Relaxed crystal structures

Hg2MoO4 (P21/c), relaxed in r2SCAN+rVV10:
{"group": "P2_1/c", "cell": {"a": 5.15, "b": 8.933, "c": 10.768, "beta": 101.25}, "sites": [["Hg", "4e", 0.0595, 0.2091, 0.4193], ["Hg", "4e", 0.157, 0.6201, 0.4404], ["Mo", "4e", 0.4712, 0.5472, 0.7825], ["O", "4e", 0.1971, 0.0804, 0.2753], ["O", "4e", 0.2841, 0.0105, 0.5848], ["O", "4e", 0.3547, 0.73, 0.7938], ["O", "4e", 0.3963, 0.0435, 0.8597]]}

MgMoO4 (C2/m), relaxed in r2SCAN+rVV10:
{"group": "C2/m", "cell": {"a": 10.253, "b": 9.232, "c": 7.028, "beta": 107.36}, "sites": [["Mg", "4g", 0.5, 0.1789, 0], ["Mg", "4i", 0.7992, 0.5, 0.6426], ["Mo", "4h", 0.5, 0.2489, 0.5], ["Mo", "4i", 0.7309, 0.5, 0.0954], ["O", "8j", 0.5416, 0.1525, 0.3028], ["O", "4i", 0.8596, 0.5, 0.9606], ["O", "8j", 0.6346, 0.3434, 1.028], ["O", "4i", 0.3021, 0, 0.3561], ["O", "8j", 0.6426, 0.3552, 0.6095]]}

Sr2MgMoO6 (I4/m), relaxed in r2SCAN+rVV10:
{"group": "I4/m", "cell": {"a": 5.539, "c": 7.937}, "sites": [["Sr", "4d", 0, 0.5, 0.25], ["Mg", "2a", 0, 0, 0], ["Mo", "2b", 0, 0, 0.5], ["O", "4e", 0, 0, 0.2586], ["O", "8h", 0.2942, 0.2233, 0]]}

Ba2MgMoO6 (Fm-3m), relaxed in r2SCAN+rVV10:
{"group": "Fm-3m", "cell": {"a": 8.068}, "sites": [["Ba", "8c", 0.25, 0.25, 0.25], ["Mg", "4a", 0, 0, 0], ["Mo", "4b", 0.5, 0.5, 0.5], ["O", "24e", 0.2613, 0, 0]]}

Ra2MgMoO6 (Fm-3m), relaxed in r2SCAN+rVV10:
{"group": "Fm-3m", "cell": {"a": 8.194}, "sites": [["Ra", "8c", 0.25, 0.25, 0.25], ["Mg", "4a", 0, 0, 0], ["Mo", "4b", 0.5, 0.5, 0.5], ["O", "24e", 0.2637, 0, 0]]}

Ra2MgMoO6 (R-3m), relaxed in r2SCAN+rVV10:
{"group": "R-3m", "cell": {"a": 5.868, "c": 28.655}, "sites": [["Ra", "6c", 0, 0, 0.128], ["Ra", "6c", 0, 0, 0.2838], ["Mg", "6c", 0, 0, 0.4051], ["Mo", "3a", 0, 0, 0], ["Mo", "3b", 0, 0, 0.5], ["O", "18h", 0.1505, 0.8495, 0.4595], ["O", "18h", 0.1771, 0.8229, 0.6283]]}

Ra2MgMoO6 (P63mc), relaxed in r2SCAN+rVV10:
{"group": "P6_3mc", "cell": {"a": 5.86, "c": 9.629}, "sites": [["Ra", "2a", 0, 0, 0.51], ["Ra", "2b", "1/3", "2/3", 0.27], ["Mg", "2b", "1/3", "2/3", 0.9199], ["Mo", "2b", "1/3", "2/3", 0.6386], ["O", "6c", 0.1841, 0.8159, 0.759], ["O", "6c", 0.4915, 0.5085, 0.524]]}

Ba2MgMoO6 (R-3m), relaxed in r2SCAN+rVV10:
{"group": "R-3m", "cell": {"a": 5.767, "c": 28.368}, "sites": [["Ba", "6c", 0, 0, 0.1282], ["Ba", "6c", 0, 0, 0.2834], ["Mg", "6c", 0, 0, 0.4052], ["Mo", "3a", 0, 0, 0], ["Mo", "3b", 0, 0, 0.5], ["O", "18h", 0.1536, 0.8464, 0.4594], ["O", "18h", 0.1759, 0.8241, 0.6279]]}

Ra2MgMoO6 (P63mc), relaxed in r2SCAN:
{"group": "P6_3mc", "cell": {"a": 5.888, "c": 9.67}, "sites": [["Ra", "2a", 0, 0, 0.51], ["Ra", "2b", "1/3", "2/3", 0.2688], ["Mg", "2b", "1/3", "2/3", 0.9185], ["Mo", "2b", "1/3", "2/3", 0.6371], ["O", "6c", 0.1849, 0.8151, 0.757], ["O", "6c", 0.4912, 0.5088, 0.5227]]}

Ra2MgMoO6 (P-3m1), relaxed in r2SCAN+rVV10:
{"group": "P-3m1", "cell": {"a": 5.884, "c": 5.095}, "sites": [["Ra", "2d", "1/3", "2/3", 0.7483], ["Mg", "1a", 0, 0, 0], ["Mo", "1b", 0, 0, 0.5], ["O", "6i", 0.1504, 0.8496, 0.271]]}
